Relaxed structures: amorphous SiO2/HfO2 with an oxide layer of 75% Na and 25% B

Each slab has the added oxide between SiO2 below and HfO2 above. Learned potentials melted, quenched and relaxed it. DFT then relaxed only its middle, for up to 12 steps.

A slab (B2Hf24Na6O102Si24), relaxed in r2SCAN:
158
Lattice="10.5 0 0 0 10.5 0 0 0 28" pbc="T T F"
O 7.659 10.104 5.142
O 9.969 1.146 5.239
O 10.209 9.089 5.152
O 5.078 9.391 5.217
O 5.818 1.536 5.256
O 4.571 6.675 5.333
O 2.568 8.235 5.352
O 1.618 2.688 5.502
Si 6.171 0 5.718
O 4.926 4.071 5.703
O 2.42 5.132 5.743
Si 9.177 10.267 5.672
Si 4.148 8.184 5.806
O 7.561 3.459 5.891
Si 1.2 8.951 5.866
O 1.77 10.483 5.878
Si 0.911 1.338 6.008
Si 6.017 2.934 6.096
Si 4.015 5.354 6.121
Si 1.333 4.062 6.337
O 10.188 4.301 6.343
Si 8.727 3.839 6.981
O 0.701 8.116 7.17
O 6.209 0.022 7.348
O 9.097 10.41 7.312
O 4.386 8.223 7.429
O 0.667 1.459 7.608
O 5.759 2.565 7.667
O 4.184 5.686 7.73
O 8.077 5.046 7.842
O 1.819 3.884 7.858
O 8.884 2.545 7.954
Si 9.695 1.157 8.198
Si 5.887 1.155 8.457
Si 4.749 7.035 8.489
O 6.361 6.863 8.699
Si 0.97 7.788 8.705
O 1.162 6.177 8.873
Si 7.296 5.616 9.115
Si 1.631 4.681 9.231
O 4.532 0.791 9.259
O 2.234 8.551 9.287
O 7.005 1.278 9.618
O 9.85 0.711 9.732
O 10.21 8.21 9.687
O 0.421 3.903 9.966
O 6.319 4.641 9.985
O 4.248 7.449 9.975
O 8.476 6.076 10.123
O 2.896 4.582 10.212
O 8.592 3.069 10.598
Si 4.075 0.748 10.824
Si 3.009 8.32 10.815
Si 7.468 1.952 11.005
O 3.127 9.968 11.058
O 3.483 2.198 11.235
Si 10.047 3.427 11.189
Si 9.829 0.672 11.348
Si 0.038 8.271 11.274
Na 5.998 8.534 11.439
O 1.549 7.733 11.535
Si 3.229 3.778 11.615
Si 6.152 4.428 11.593
Si 8.71 5.915 11.699
O 5.362 0.456 11.79
O 8.272 0.803 11.845
O 0.066 2.04 11.897
O 6.492 2.867 11.906
O 10.406 9.775 11.875
O 4.636 4.551 12.091
O 9.471 7.304 12.104
O 9.765 4.737 12.15
O 7.229 5.507 12.316
O 3.957 7.895 12.269
O 2.122 3.943 12.712
Na 1.165 5.883 12.857
B 3.92 7.265 13.477
O 6.231 9.061 13.666
Hf 5.271 0.215 13.78
O 2.681 7.033 14.071
Na 0.744 3.068 14.237
O 5.009 6.827 14.197
O 3.352 0.086 14.411
O 6.654 1.275 14.617
O 0.082 0.954 14.919
O 8.909 3.288 14.946
O 8.7 7.279 14.92
O 0.319 5.604 15.146
Hf 6.653 7.711 15.065
B 9.369 8.54 15.063
O 0.244 8.572 15.135
O 8.536 9.597 15.207
Hf 8.548 1.265 15.306
Hf 1.681 10.431 15.474
Na 4.668 4.959 15.572
Hf 8.93 5.132 15.617
Hf 1.645 6.964 15.681
O 6.948 5.725 16.053
O 6.088 8.584 16.648
O 2.173 8.741 16.709
O 2.167 1.278 16.803
O 2.674 5.698 16.777
O 8.162 1.578 17.188
O 9.008 5.02 17.557
O 4.927 1.979 17.694
O 5.069 4.852 17.867
Hf 6.964 5.283 18.129
Hf 3.147 1.533 18.457
Hf 6.642 1.676 18.479
O 4.291 10.028 18.528
Hf 3.337 5.397 18.602
Hf 2.713 8.723 18.639
Hf 5.841 8.701 18.605
Na 9.772 2.737 18.712
O 4.288 7.363 18.727
O 2.544 3.464 19.02
O 7.153 7.033 19.04
O 7.276 3.483 19.1
Na 9.993 6.492 19.118
O 1.831 6.908 19.119
O 7.018 10.333 19.128
O 1.91 0.002 19.174
O 0.505 1.717 20.758
O 5.756 1.719 20.762
O 0.51 5.22 20.76
O 5.759 5.217 20.761
O 0.508 8.721 20.761
O 5.758 8.72 20.762
O 3.033 1.719 20.96
O 8.284 1.717 20.957
O 3.037 5.217 20.959
O 8.287 5.218 20.955
O 3.036 8.719 20.958
O 8.285 8.718 20.965
Hf 1.923 3.468 21.245
Hf 7.172 3.468 21.244
Hf 1.925 6.968 21.244
Hf 7.174 6.968 21.246
Hf 1.923 10.467 21.243
Hf 7.173 10.468 21.247
Hf 4.508 1.718 22.349
Hf 9.76 1.717 22.345
Hf 4.511 5.216 22.348
Hf 9.759 5.217 22.346
Hf 4.51 8.718 22.347
Hf 9.763 8.717 22.349
O 0.555 3.467 22.715
O 5.806 3.467 22.718
O 0.557 6.969 22.717
O 5.807 6.966 22.718
O 0.558 10.469 22.718
O 5.806 10.47 22.72
O 3.364 3.468 22.773
O 8.614 3.468 22.768
O 3.366 6.969 22.77
O 8.616 6.965 22.772
O 3.365 10.468 22.771
O 8.617 10.47 22.773

A slab (B2Hf24Na6O102Si24), relaxed in r2SCAN:
158
Lattice="10.5 0 0 0 10.5 0 0 0 29" pbc="T T F"
O 7.376 3.233 5.306
O 6.539 0.26 5.715
Si 7.037 1.801 6.092
O 9.09 5.178 6.207
Si 7.638 4.477 6.347
O 6.461 5.6 6.261
O 8.537 1.467 6.619
O 4.227 7.091 6.72
O 10.352 9.984 6.676
O 5.668 2.308 6.831
O 6.605 8.215 6.779
O 0.634 2.072 6.9
O 10.481 7.232 6.935
Si 6.073 9.755 6.931
Si 5.798 6.813 7.09
O 4.453 9.65 7.068
Si 9.944 0.983 7.206
O 2.06 8.692 7.201
O 3.15 3.108 7.297
O 0.946 4.693 7.308
Si 10.15 5.696 7.332
Si 3.575 8.362 7.538
Si 0.469 8.68 7.452
Si 1.544 3.213 7.637
O 7.687 3.846 7.845
Si 4.573 2.698 7.957
O 6.627 10.364 8.347
O 5.784 6.479 8.697
O 9.738 0.863 8.807
O 9.519 5.755 8.825
O 4.537 1.378 8.913
O 5.279 3.87 8.872
O 0.088 8.867 9.034
O 3.736 7.984 9.127
O 1.504 2.949 9.225
Si 6.876 3.673 9.23
Si 5.978 0.838 9.479
O 6.971 2.115 9.736
Si 0.034 10.331 9.785
Si 4.677 6.857 9.862
O 1.547 0.442 10.063
O 7.598 4.706 10.279
Si 9.087 5.396 10.347
O 3.882 5.55 10.419
Si 1.778 2.024 10.499
O 5.672 10.496 10.796
O 3.147 2.68 11.065
O 5.334 7.695 11.091
O 9.627 10.241 11.1
O 9.974 4.347 11.234
O 9.232 6.756 11.231
Si 3.838 4.213 11.463
O 0.624 2.099 11.635
Si 5.778 9.148 11.753
O 7.403 8.97 11.887
O 5.252 3.805 11.965
Si 10.104 3.125 12.297
Si 8.742 9.719 12.324
O 8.602 2.583 12.581
O 2.746 4.738 12.563
Si 9.75 7.075 12.747
Na 4.691 1.417 12.764
O 4.946 9.488 13.028
Na 6.969 4.351 13.061
O 0.733 6.603 13.127
O 9.649 8.649 13.127
B 7.913 1.657 13.335
O 8.367 0.377 13.4
Na 3.7 7.762 13.529
O 8.623 6.37 13.714
O 0.246 3.502 13.759
O 6.746 2.063 13.906
Hf 1.538 5.006 14.043
O 8.315 4.176 15.046
O 5.024 3.038 15.13
B 6.191 2.296 15.188
Si 8.87 5.685 15.166
O 2.93 4.698 15.42
O 10.47 5.423 15.54
Na 8.071 8.761 15.53
O 4.196 7.714 15.721
O 3.47 10.369 15.804
O 6.129 9.722 15.924
Si 4.583 9.211 16.05
Hf 9.831 3.295 16.204
Si 3.816 3.53 16.161
O 6.777 1.835 16.285
O 8.426 6.574 16.426
O 9.894 1.402 16.453
O 2.851 2.308 16.528
Na 2.987 6.343 17.197
O 4.472 4.226 17.498
O 0.698 4.075 17.551
O 8.609 4.055 17.618
Hf 6.458 0.371 17.651
Hf 3.071 0.649 17.691
Na 6.542 5.562 17.674
O 8.239 9.592 17.727
O 4.582 9.546 17.775
Hf 9.912 5.885 17.937
O 0.756 7.274 17.979
O 1.223 10.197 17.971
Hf 9.778 0.45 18.223
O 4.949 1.528 18.375
O 7.888 1.434 18.693
O 6.232 7.387 18.968
O 2.673 2.082 19.176
O 8.8 6.762 19.198
O 3.017 7.385 19.233
Hf 4.49 3.276 19.319
Hf 1.397 8.627 19.341
O 10.197 2.021 19.401
Hf 8.316 3.21 19.421
Hf 1.233 3.406 19.402
Hf 7.92 8.457 19.409
Hf 4.64 8.429 19.473
O 6.425 4.044 19.713
O 9.97 4.587 19.849
O 9.903 9.541 19.823
O 6.37 9.846 19.842
O 2.923 4.517 19.891
O 2.991 9.873 19.87
O 1.178 3.34 21.518
O 4.672 3.34 21.517
O 8.175 3.345 21.512
O 1.172 8.591 21.515
O 4.681 8.592 21.513
O 8.171 8.593 21.515
O 1.174 0.616 21.715
O 4.677 0.616 21.708
O 8.175 0.621 21.699
O 1.177 5.865 21.71
O 4.675 5.868 21.706
O 8.174 5.868 21.708
Hf 2.925 4.751 22.002
Hf 6.424 4.753 21.997
Hf 9.924 4.754 21.998
Hf 2.924 10.003 21.998
Hf 6.427 10 21.997
Hf 9.922 10.003 21.999
Hf 1.175 2.089 23.102
Hf 4.676 2.085 23.099
Hf 8.175 2.087 23.094
Hf 1.175 7.337 23.098
Hf 4.676 7.337 23.098
Hf 8.174 7.338 23.099
O 2.926 0.938 23.525
O 6.429 0.936 23.522
O 9.92 0.939 23.525
O 2.924 3.379 23.476
O 6.423 3.378 23.468
O 9.923 3.381 23.469
O 2.926 6.189 23.526
O 6.423 6.187 23.525
O 9.924 6.189 23.524
O 2.925 8.63 23.467
O 6.424 8.629 23.473
O 9.919 8.63 23.47

A slab (B2Hf24Na6O102Si24), relaxed in r2SCAN:
158
Lattice="10.5 0 0 0 10.5 0 0 0 28" pbc="T T F"
O 6.931 1.698 5.153
O 6.355 4.455 5.383
O 7.755 9.486 5.377
O 8.863 3.273 5.502
O 6.727 7.056 5.652
O 9.401 7.14 5.74
Si 7.271 3.165 5.797
Si 6.895 0.259 5.955
O 0.881 2.665 5.99
Si 8.002 7.991 6.039
O 5.298 10.439 5.957
O 4.234 6.1 6.067
Si 5.842 5.8 6.198
O 1.516 6.285 6.206
O 3.029 1.208 6.575
Si 10.006 3.238 6.639
O 3.01 3.944 6.597
Si 10.464 6.344 6.746
Si 2.876 5.554 6.791
Si 2.219 2.569 6.909
O 10.113 4.796 7.085
Si 4.367 0.51 7.16
O 7.133 3.147 7.41
O 7.339 0.576 7.513
O 8.03 8.326 7.624
O 6.109 5.636 7.785
O 9.803 2.257 7.958
O 5.075 1.674 8.063
O 4.183 9.731 8.123
O 10.271 7.116 8.17
Si 6.678 1.872 8.28
O 2.779 5.827 8.391
O 1.797 2.549 8.489
Si 8.895 7.682 8.828
Si 0.34 2.82 9.163
Na 1.713 8.19 9.152
Si 6.329 6.191 9.294
O 0.516 4.439 9.427
O 5.362 7.52 9.421
Si 4.868 9.095 9.529
O 7.893 6.66 9.567
O 9.607 8.87 9.644
O 6.922 2.349 9.786
Si 1.956 5.158 9.764
O 6.125 9.946 10.161
O 3.139 1.133 10.272
O 2.926 4.007 10.316
O 6.115 4.924 10.294
O 3.496 9.071 10.424
O 0.055 2.077 10.552
O 1.629 6.391 10.781
Si 6.275 3.388 10.882
Si 3.293 2.587 11.039
O 1.026 10.035 10.996
Si 10.018 9.318 11.158
Si 2.684 10.333 11.204
O 4.837 2.854 11.396
O 8.584 9.941 11.63
Si 6.921 10.051 11.665
O 10.329 7.963 11.97
Si 0.559 2.415 12.098
O 7.276 3.299 12.148
O 2.197 2.274 12.202
O 6.672 1.004 12.316
O 0.393 4.015 12.263
Si 1.203 7.113 12.273
O 6.208 8.895 12.521
O 3.35 10.428 12.634
O 2.399 8.012 12.723
B 7.317 2.111 12.883
O 10.388 1.599 13.27
Hf 4.271 8.598 13.331
O 2.822 4.655 13.368
O 0.701 6.155 13.488
Si 1.244 4.602 13.556
Na 7.014 6.952 13.715
O 4.721 6.774 13.757
O 7.844 2.027 14.099
Hf 4.389 4.923 14.637
O 6.468 4.929 14.629
Na 2.929 1.195 14.73
O 0.704 3.838 14.852
Hf 9.602 2.532 15.024
O 4.462 9.453 15.025
Na 6.02 0.946 15.107
O 4.476 2.987 15.238
Na 10.311 6.123 15.692
O 8.756 4.121 15.87
Si 7.458 5.091 15.884
O 8.11 6.601 15.867
O 9.922 1.419 16.546
O 3.794 5.239 16.454
O 9.904 8.454 16.627
O 2.727 7.58 16.85
O 6.436 9.802 16.837
O 5.929 7.386 16.911
O 2.627 10.167 16.853
O 6.173 2 17.02
Hf 4.487 8.853 16.979
Hf 7.89 8.334 17.166
Hf 4.732 3.376 17.276
O 6.608 4.715 17.256
O 2.645 2.622 17.356
Hf 1.143 8.752 17.47
O 1.396 4.594 18.048
B 1.641 3.268 18.061
Hf 2.824 6.104 18.323
Hf 6.413 0.723 18.436
O 8.282 10.025 18.421
Hf 2.829 0.823 18.5
Hf 9.661 0.927 18.491
Hf 5.976 6.187 18.538
O 4.536 10.157 18.538
O 0.925 10.287 18.736
O 4.441 4.835 18.796
Na 9.677 4.865 18.811
O 7.795 7.247 18.826
O 0.934 2.386 18.892
O 1.192 7.368 18.899
O 4.387 7.449 18.921
O 4.518 2.105 18.964
O 8.069 2.087 18.987
O 2.743 0.957 20.611
O 6.245 0.958 20.611
O 9.741 0.952 20.608
O 2.737 6.206 20.609
O 6.244 6.209 20.606
O 9.746 6.201 20.607
O 2.744 3.483 20.8
O 6.243 3.484 20.797
O 9.743 3.478 20.803
O 2.743 8.733 20.8
O 6.242 8.735 20.798
O 9.744 8.729 20.8
Hf 0.993 2.364 21.092
Hf 4.493 2.367 21.092
Hf 7.992 2.365 21.093
Hf 0.992 7.612 21.093
Hf 4.491 7.618 21.09
Hf 7.992 7.616 21.088
Hf 9.743 4.949 22.191
Hf 2.742 4.95 22.191
Hf 6.243 4.951 22.188
Hf 2.743 10.2 22.193
Hf 6.244 10.201 22.191
Hf 9.743 10.198 22.191
O 0.991 0.989 22.563
O 4.493 0.992 22.563
O 7.993 0.992 22.567
O 0.994 3.799 22.618
O 4.493 3.801 22.617
O 7.99 3.802 22.618
O 0.99 6.24 22.568
O 4.491 6.242 22.559
O 7.992 6.243 22.559
O 0.993 9.049 22.619
O 7.992 9.05 22.615
O 4.494 9.05 22.619

A slab (B2Hf24Na6O102Si24), relaxed in r2SCAN:
158
Lattice="10.5 0 0 0 10.5 0 0 0 28" pbc="T T F"
O 0.493 5.216 5.079
O 2.573 7.153 5.267
O 10.473 7.84 5.522
O 10.097 2.412 5.682
Si 1.056 6.641 5.704
O 5.292 7.533 5.786
O 3.752 9.564 5.819
O 7.954 8.522 5.932
Si 0.107 3.94 6.071
O 7.368 5.939 6.146
Si 3.743 7.962 6.119
O 5.491 1.182 6.285
Si 6.806 7.455 6.402
O 10.063 10.273 6.409
Si 9.496 8.738 6.474
O 2.925 1.389 6.558
Si 4.159 0.345 6.711
O 8.011 1.134 6.819
Si 9.605 1.288 6.791
O 1.523 3.655 6.775
O 6.892 3.44 6.939
O 9.396 4.462 7.008
Si 6.64 1.864 7.216
Si 7.82 4.749 7.172
O 1.114 6.364 7.296
Si 2.595 2.684 7.448
O 3.295 7.754 7.683
O 3.906 3.559 7.767
O 6.683 7.696 8.014
O 9.544 8.254 8.035
O 5.128 5.672 8.235
O 4.412 10.347 8.247
O 10.08 1.79 8.285
Si 2.109 6.927 8.428
O 7.615 5.301 8.69
O 6.284 1.548 8.782
O 2.072 2.208 8.884
Si 4.027 4.717 8.888
Si 6.416 6.373 8.898
O 2.702 5.63 9.175
Si 5.308 0.45 9.44
O 1.367 8.024 9.362
Si 0.596 1.887 9.529
Si 10.228 7.906 9.452
O 10.087 6.434 10.127
O 6.27 9.858 10.147
O 0.51 0.507 10.382
O 4.37 4.132 10.354
O 6.396 6.807 10.444
O 0.083 3.033 10.536
O 9.608 8.884 10.53
O 4.343 1.064 10.568
Si 9.928 10.241 11.376
O 8.404 0.395 11.463
Na 2.413 9.002 11.64
Si 6.984 10.108 11.582
Si 3.721 3.918 11.84
Si 10.043 6.327 11.76
O 2.188 3.482 11.862
Si 6.994 7.084 11.935
Si 0.562 3.393 12.061
Si 4.529 1.122 12.202
O 8.474 6.506 12.152
O 7.1 8.662 12.295
O 10.372 4.853 12.352
O 0.71 7.306 12.443
O 6.031 0.525 12.517
O 4.589 2.729 12.557
O 3.956 7.622 12.616
B 4.543 6.471 12.724
O 3.925 5.215 12.759
O 10.486 10.014 12.81
O 3.408 0.3 12.921
O 5.955 6.32 12.915
O 0.117 2.482 13.278
Na 1.469 0.764 13.786
Na 8.895 1.029 13.886
Na 5.91 4.039 13.928
Si 0.859 7.511 14.086
Na 4.164 9.161 14.167
O 9.771 7.552 14.447
Na 9.267 4.024 14.468
O 7.348 2.486 14.727
O 1.691 8.806 14.71
O 1.52 6.181 14.767
O 7.912 6.182 15.069
B 8.725 7.244 15.224
O 8.519 8.053 16.358
O 8.196 0.445 16.49
O 0.373 0.661 16.505
O 2.871 0.695 16.469
O 2.844 3.931 16.531
O 0.302 3.96 16.546
O 5.596 4.181 16.45
O 5.672 0.444 16.555
Hf 7.038 2.24 16.561
O 5.845 7.628 16.63
O 8.107 4.063 16.675
Hf 1.565 5.605 16.67
Hf 1.571 9.478 16.659
Hf 6.935 5.696 16.813
O 0.738 7.565 16.854
Hf 1.699 2.313 17.007
Hf 7.009 9.391 17.044
O 3.246 9.086 17.743
O 3.233 6.053 17.772
Hf 4.306 0.602 18.009
Hf 4.319 4.038 18.006
Hf 9.523 0.586 18.09
Hf 9.489 4.064 18.118
Hf 4.489 7.552 18.148
Hf 9.688 7.626 18.14
O 8.431 5.997 18.174
O 8.425 2.265 18.271
O 3.127 2.303 18.421
O 5.61 2.343 18.42
O 0.438 5.726 18.537
O 8.394 9.317 18.494
O 0.471 9.439 18.512
O 0.427 2.317 18.588
O 5.671 5.769 18.57
O 5.658 9.371 18.611
O 4.525 0.581 20.223
O 9.775 0.578 20.219
O 4.525 4.085 20.225
O 9.776 4.079 20.215
O 4.524 7.581 20.226
O 9.774 7.578 20.216
O 1.805 0.577 20.422
O 7.054 0.577 20.409
O 1.806 4.076 20.419
O 7.055 4.077 20.41
O 1.805 7.579 20.421
O 7.051 7.575 20.417
Hf 0.692 2.327 20.704
Hf 5.94 2.326 20.7
Hf 0.692 5.827 20.701
Hf 5.938 5.825 20.708
Hf 0.691 9.326 20.704
Hf 5.94 9.327 20.703
Hf 3.279 0.577 21.811
Hf 8.525 0.575 21.801
Hf 3.277 4.077 21.811
Hf 8.528 4.074 21.8
Hf 3.277 7.577 21.812
Hf 8.528 7.574 21.802
O 2.132 2.327 22.236
O 4.575 2.33 22.177
O 7.381 2.325 22.224
O 9.823 2.33 22.175
O 2.131 5.828 22.232
O 4.574 5.828 22.187
O 7.382 5.823 22.23
O 9.823 5.824 22.172
O 2.133 9.328 22.235
O 4.576 9.33 22.181
O 7.383 9.328 22.225
O 9.824 9.323 22.175

A slab (B2Hf24Na6O102Si24), relaxed in r2SCAN:
158
Lattice="10.5 0 0 0 10.5 0 0 0 28" pbc="T T F"
O 1.396 0.926 5.195
O 4.021 1.155 5.237
O 2.792 8.955 5.242
O 6.609 2.054 5.39
O 0.823 3.657 5.5
O 9.337 1.757 5.642
Si 2.76 0.124 5.655
O 4.261 6.503 5.692
O 4.731 3.863 5.765
Si 0.438 2.083 5.885
Si 5.057 2.26 5.923
O 1.676 6.366 6.089
Si 2.963 7.455 6.072
O 9.622 5.495 6.301
Si 7.914 2.068 6.395
Si 0.707 5.04 6.439
Si 5.08 5.308 6.49
O 6.716 5.609 6.503
O 8.079 3.522 7.099
Si 8.201 5.135 7.072
O 2.84 0.066 7.274
O 0.707 1.94 7.467
O 5.08 1.998 7.536
O 3.342 8.028 7.55
O 7.493 1.018 7.586
O 5.368 9.921 7.849
O 1.086 4.467 7.951
O 4.499 5.243 8.019
Si 3.788 9.513 8.043
Si 6.01 0.874 8.265
O 8.447 5.785 8.529
Si 0.792 3.009 8.67
O 9.838 3.034 9.391
Si 4.593 5.16 9.639
O 3.726 9.299 9.632
O 1.808 2.358 9.738
O 8.589 8.25 9.684
O 9.074 0.446 9.803
O 5.98 1.259 9.828
Si 8.72 6.621 9.9
O 5.81 4.063 9.977
O 4.575 6.708 10.161
Na 6.559 9.269 10.331
Si 9.257 1.934 10.443
O 3.302 4.492 10.36
O 10.197 6.313 10.543
Si 9.2 9.51 10.634
Si 6.259 2.654 10.7
O 0.278 9.172 10.708
Si 4.036 8.152 10.811
O 7.865 2.576 10.962
O 7.631 6.16 11.024
Si 1.571 1.765 11.236
O 2.173 0.292 11.451
O 2.529 8.062 11.471
O 10.463 1.792 11.568
Si 1.53 9.322 11.696
O 5.11 8.706 11.789
Si 2.841 4.263 11.894
O 8.345 9.666 11.945
O 5.417 2.461 12.075
O 1.49 5.1 12.117
Si 0.111 5.921 12.069
O 2.456 2.711 12.2
Si 7.781 5.596 12.553
O 9.339 5.083 12.669
O 6.733 4.436 12.882
O 4.07 4.618 12.907
O 0.29 7.101 13.149
Si 5.39 3.622 13.265
O 1.063 9.318 13.259
Na 6.393 9.588 13.275
O 7.502 6.745 13.608
B 1.086 8.028 13.837
Na 9.5 10.337 13.955
Na 3.183 1.717 14.466
O 5.211 3.045 14.712
Na 3.676 6.195 14.79
O 1.811 7.738 14.886
O 9.385 2.94 14.974
O 1.365 3.024 14.96
Na 10.25 5.434 15.004
Si 7.301 7.579 14.985
O 5.771 8.115 15.024
O 8.488 8.673 15.002
B 0.138 2.582 15.342
O 7.567 6.804 16.387
O 0.177 1.796 16.539
O 7.051 1.801 16.671
O 3.553 1.914 16.689
O 3.571 4.46 16.703
O 0.047 7.088 16.735
O 0.12 9.626 16.747
O 3.536 9.684 16.724
O 7.063 4.307 16.752
O 3.574 7.165 16.763
O 0.078 4.333 16.936
Hf 5.344 3.059 16.954
Hf 8.698 3.061 17.001
Hf 1.809 8.278 17.009
Hf 5.175 8.474 17.031
O 7.05 9.435 17.045
Hf 1.921 3.164 17.1
Hf 8.949 8.396 17.105
Hf 0.117 0.484 18.278
Hf 3.553 0.532 18.279
Hf 7.066 0.499 18.29
Hf 7.144 5.704 18.252
Hf 0.063 5.774 18.33
Hf 3.631 5.762 18.276
O 5.486 6.91 18.306
O 8.875 1.628 18.423
O 1.799 1.687 18.521
O 5.319 1.656 18.463
O 1.831 6.895 18.506
O 8.797 6.92 18.574
O 1.919 4.403 18.746
O 5.322 4.367 18.676
O 8.777 4.353 18.721
O 1.831 9.62 18.705
O 5.212 9.657 18.751
O 8.929 9.65 18.755
O 0.083 0.28 20.406
O 3.593 0.28 20.408
O 7.083 0.28 20.409
O 0.087 5.531 20.405
O 3.591 5.529 20.407
O 7.085 5.53 20.407
O 0.087 3 20.595
O 3.589 2.999 20.597
O 7.091 3 20.599
O 7.081 8.249 20.608
O 0.083 8.251 20.609
O 3.587 8.25 20.606
Hf 1.839 4.114 20.884
Hf 5.34 4.117 20.884
Hf 8.839 4.115 20.885
Hf 1.835 9.362 20.89
Hf 5.335 9.367 20.895
Hf 8.832 9.363 20.892
Hf 0.085 1.527 21.989
Hf 3.587 1.528 21.99
Hf 7.087 1.529 21.992
Hf 0.084 6.774 21.995
Hf 3.586 6.775 21.995
Hf 7.082 6.774 21.996
O 1.835 0.228 22.362
O 5.336 0.232 22.371
O 8.832 0.229 22.365
O 1.836 2.67 22.408
O 5.338 2.674 22.41
O 8.84 2.672 22.414
O 1.835 5.475 22.361
O 5.336 5.477 22.366
O 8.836 5.477 22.363
O 1.835 7.918 22.418
O 5.332 7.921 22.424
O 8.831 7.918 22.419

A slab (B2Hf24Na6O102Si24), relaxed in r2SCAN:
158
Lattice="10.5 0 0 0 10.5 0 0 0 28" pbc="T T F"
O 1.267 0.123 5.136
O 0.49 7.967 5.24
O 6.557 0.323 5.33
O 2.345 2.781 5.308
O 3.813 0.568 5.448
O 9.202 10.196 5.377
O 9.549 5.747 5.628
O 5.148 8.707 5.737
Si 0.176 9.542 5.708
Si 2.338 1.19 5.765
O 1.743 5.409 5.793
O 7.135 4.186 5.954
O 4.388 4.452 6.021
Si 0.481 6.482 6.026
O 7.004 6.656 6.049
Si 5.132 10.328 5.993
Si 2.765 4.144 6.163
Si 8.097 5.47 6.329
Si 7.849 10.387 6.261
Si 6.256 7.944 6.668
Si 5.749 4.013 6.844
O 7.51 8.94 6.932
O 1.971 1.234 7.349
O 0.181 9.492 7.322
O 5.652 2.505 7.398
O 7.8 0.941 7.523
O 5.297 0.058 7.619
O 0.517 6.892 7.6
O 2.685 3.723 7.733
O 8.501 5.274 7.905
O 5.387 7.601 7.999
Si 6.307 1.23 8.17
O 5.978 4.854 8.235
Si 0.326 8.301 8.39
Si 2.272 2.344 8.479
O 0.759 2.71 8.956
Si 7.38 5.149 9.092
O 1.664 8.399 9.231
Na 3.186 9.989 9.172
Na 2.324 6.29 9.443
O 9.505 8.457 9.368
Si 5.747 7.464 9.559
O 3.15 1.779 9.654
O 7.098 6.619 9.745
O 6.22 1.405 9.753
O 5.981 8.989 10.074
O 7.809 4.183 10.26
Si 0.406 3.136 10.438
O 4.559 6.803 10.482
O 0.36 4.794 10.55
O 9.493 2.51 10.819
Si 9.498 8.459 10.99
Si 5.83 1.63 11.316
O 2.509 0.063 11.396
O 9.564 6.919 11.431
O 1.586 2.761 11.468
O 8.106 9.029 11.635
O 0.276 9.184 11.645
Si 6.502 9.236 11.602
Si 2.778 1.657 11.701
O 4.363 2.147 11.743
Si 8.317 3.264 11.683
Si 10.18 5.525 11.819
O 6.729 2.825 11.905
O 2.824 8.051 11.871
O 6.165 0.239 12.066
Si 4.24 7.28 12.075
Si 1.814 9.293 12.165
O 8.914 4.664 12.476
O 5.557 8.225 12.476
Na 5.233 4.23 12.851
O 8.701 2.225 13.044
O 0.651 5.597 13.127
O 4.114 6.126 13.145
O 2.549 1.667 13.396
O 1.76 9.495 13.755
B 9.504 2.306 14.107
Na 2.505 4.876 14.256
O 10.31 1.265 14.497
Hf 9.798 5.491 14.621
Hf 1.692 0.671 14.802
O 9.419 3.427 14.944
O 9.407 7.375 14.855
Na 8.326 0.153 15.131
O 5.003 3.531 15.115
O 4.934 0.66 15.207
Na 4.47 7.269 15.488
Si 5.525 2.093 15.636
O 0.505 5.108 16.083
O 7.095 2.051 16.171
O 2.294 1.767 16.443
O 3.001 5.554 16.446
O 7.633 9.028 16.469
O 2.378 9.62 16.456
O 8.533 5.51 16.609
Hf 9.17 7.82 16.741
Hf 9.639 3.685 17.01
O 5.663 5.912 16.966
Hf 4.108 0.074 17.06
Hf 4.428 4.305 17.051
O 10.068 9.672 17.062
O 4.826 2.175 17.179
O 10.011 1.705 17.263
O 4.984 8.812 17.269
O 0.352 7.295 17.838
B 9.76 0.369 17.91
Hf 1.738 5.691 17.987
Hf 7.144 5.493 18.125
Hf 1.484 1.998 18.246
Hf 1.457 9.039 18.17
Hf 6.693 9.158 18.174
Hf 6.702 2.106 18.251
O 0.582 3.892 18.321
O 5.744 0.376 18.505
O 8.398 0.373 18.526
O 8.298 3.706 18.544
O 5.859 3.929 18.518
O 7.958 7.397 18.544
O 3.059 3.953 18.571
O 2.923 0.389 18.692
O 2.745 7.401 18.653
O 0.392 0.305 18.841
O 1.828 2.113 20.292
O 7.074 2.118 20.297
O 1.82 5.617 20.296
O 7.072 5.612 20.282
O 1.821 9.107 20.297
O 7.075 9.108 20.29
O 4.352 2.111 20.491
O 9.601 2.115 20.485
O 4.346 5.612 20.484
O 9.599 5.615 20.494
O 4.349 9.11 20.485
O 9.6 9.116 20.498
Hf 3.237 0.361 20.776
Hf 8.488 0.365 20.781
Hf 3.236 3.862 20.775
Hf 8.485 3.865 20.775
Hf 3.231 7.362 20.779
Hf 8.487 7.364 20.776
Hf 0.572 2.114 21.874
Hf 5.821 2.112 21.88
Hf 0.57 5.614 21.883
Hf 5.822 5.611 21.867
Hf 0.572 9.113 21.884
Hf 5.821 9.109 21.873
O 1.865 0.364 22.247
O 7.114 0.361 22.248
O 1.865 3.865 22.247
O 7.115 3.869 22.248
O 7.114 7.358 22.243
O 4.674 0.36 22.304
O 9.925 0.37 22.309
O 4.674 3.863 22.301
O 9.923 3.862 22.304
O 1.864 7.364 22.257
O 4.673 7.362 22.3
O 9.922 7.365 22.309
